Relaxed point defects in Se5Mg6As2Ga2 (R-3m)

Each is one defect in a periodic cell, named by the atoms that it adds and removes. Nearby atoms may have rearranged, and its site needn't be the most stable one. Unless it was free, the lattice is the bulk crystal's, which may come from another functional.

One Se vacancy (As14Ga14Mg42Se34), relaxed in r2SCAN+rVV10:
104
Lattice="-9.6486 -3.3424 0 7.7189 -6.6847 0 1.9297 1.1141 23.8392" pbc="T T T"
Se -3.862 -6.693 0.017
Se 0 -6.684 0.004
Se 3.86 -6.683 0.014
Se -5.781 -3.34 0.017
Se -1.932 -3.342 0.014
Se 1.924 -3.336 0.017
Se 0.001 -0.001 0.015
Mg -1.925 -7.803 1.58
Mg 1.931 -7.793 1.58
Mg -7.716 -4.454 1.586
Mg -3.858 -4.46 1.586
Mg -0.006 -4.458 1.58
Mg 3.856 -4.456 1.586
Mg -1.93 -1.114 1.581
Se 0.008 -8.91 3.152
Se -5.789 -5.57 3.163
Se -1.932 -5.579 3.152
Se 1.922 -5.564 3.152
Se 5.791 -5.594 3.192
Se -3.841 -2.215 3.192
Se -0.022 -2.218 3.191
Mg -3.852 -6.677 4.738
Mg -0.001 -6.684 4.73
Mg 3.855 -6.677 4.735
Mg 1.931 -3.353 4.738
Mg -5.801 -3.339 4.739
Mg -1.935 -3.349 4.736
Mg 0.007 -0.001 4.737
Se -1.933 -7.832 6.304
Se 1.959 -7.784 6.303
Se 3.882 -4.478 6.302
Se -3.853 -4.425 6.302
Se -0.029 -4.437 6.304
Se 1.898 -1.124 6.302
Mg 5.791 -5.807 7.738
Mg -3.664 -2.112 7.744
Mg -0.209 -2.112 7.738
Mg 0.029 -8.914 7.887
Mg -5.79 -5.571 7.883
Mg -1.946 -5.596 7.887
Mg 1.915 -5.544 7.887
As -3.863 -6.685 9.571
As 0 -6.685 9.6
As 3.874 -6.69 9.582
As -5.787 -3.344 9.571
As -1.932 -3.327 9.581
As 1.931 -3.339 9.572
As -0.012 -0.009 9.581
Ga -1.951 -7.801 10.682
Ga 1.942 -7.815 10.683
Ga -3.865 -4.465 10.681
Ga 0.009 -4.437 10.683
Ga 3.855 -4.447 10.682
Ga -1.93 -1.114 10.725
Ga 1.94 -1.115 10.681
Ga -1.932 -7.803 13.115
Ga 1.936 -7.799 13.115
Ga -0.002 -4.451 13.116
Ga 3.868 -4.462 13.114
Ga -3.858 -4.446 13.113
Ga -1.929 -1.114 13.147
Ga 1.922 -1.118 13.113
As 0 -8.913 14.222
As -1.93 -5.57 14.223
As 1.931 -5.57 14.223
As 5.793 -5.568 14.245
As -3.862 -2.227 14.245
As 0.001 -2.231 14.245
As 3.86 -2.227 14.223
Mg 0.001 -6.685 15.962
Mg 3.858 -6.684 15.971
Mg -5.79 -3.345 15.965
Mg -1.928 -3.345 15.971
Mg 1.934 -3.342 15.965
Mg 5.788 -3.339 15.965
Mg 0.002 0.002 15.971
Se -1.929 -7.796 17.541
Se 1.929 -7.799 17.54
Se -3.859 -4.458 17.541
Se 0.002 -4.458 17.54
Se 3.859 -4.455 17.54
Se -1.929 -1.115 17.545
Se 1.932 -1.113 17.541
Mg 0.001 -8.912 19.113
Mg -1.928 -5.571 19.114
Mg 1.929 -5.571 19.113
Mg 5.79 -5.57 19.113
Mg -3.859 -2.228 19.114
Mg 0 -2.229 19.113
Mg 3.86 -2.228 19.115
Se -0.001 -6.686 20.698
Se 3.86 -6.684 20.697
Se -5.788 -3.341 20.699
Se -1.929 -3.345 20.7
Se 1.929 -3.341 20.696
Se 5.788 -3.343 20.699
Se 0.001 0 20.698
Mg 1.932 -7.798 22.268
Mg -3.859 -4.456 22.271
Mg 0 -4.458 22.268
Mg 3.858 -4.455 22.268
Mg 7.719 -4.457 22.267
Mg -1.929 -1.113 22.266
Mg 1.929 -1.114 22.267
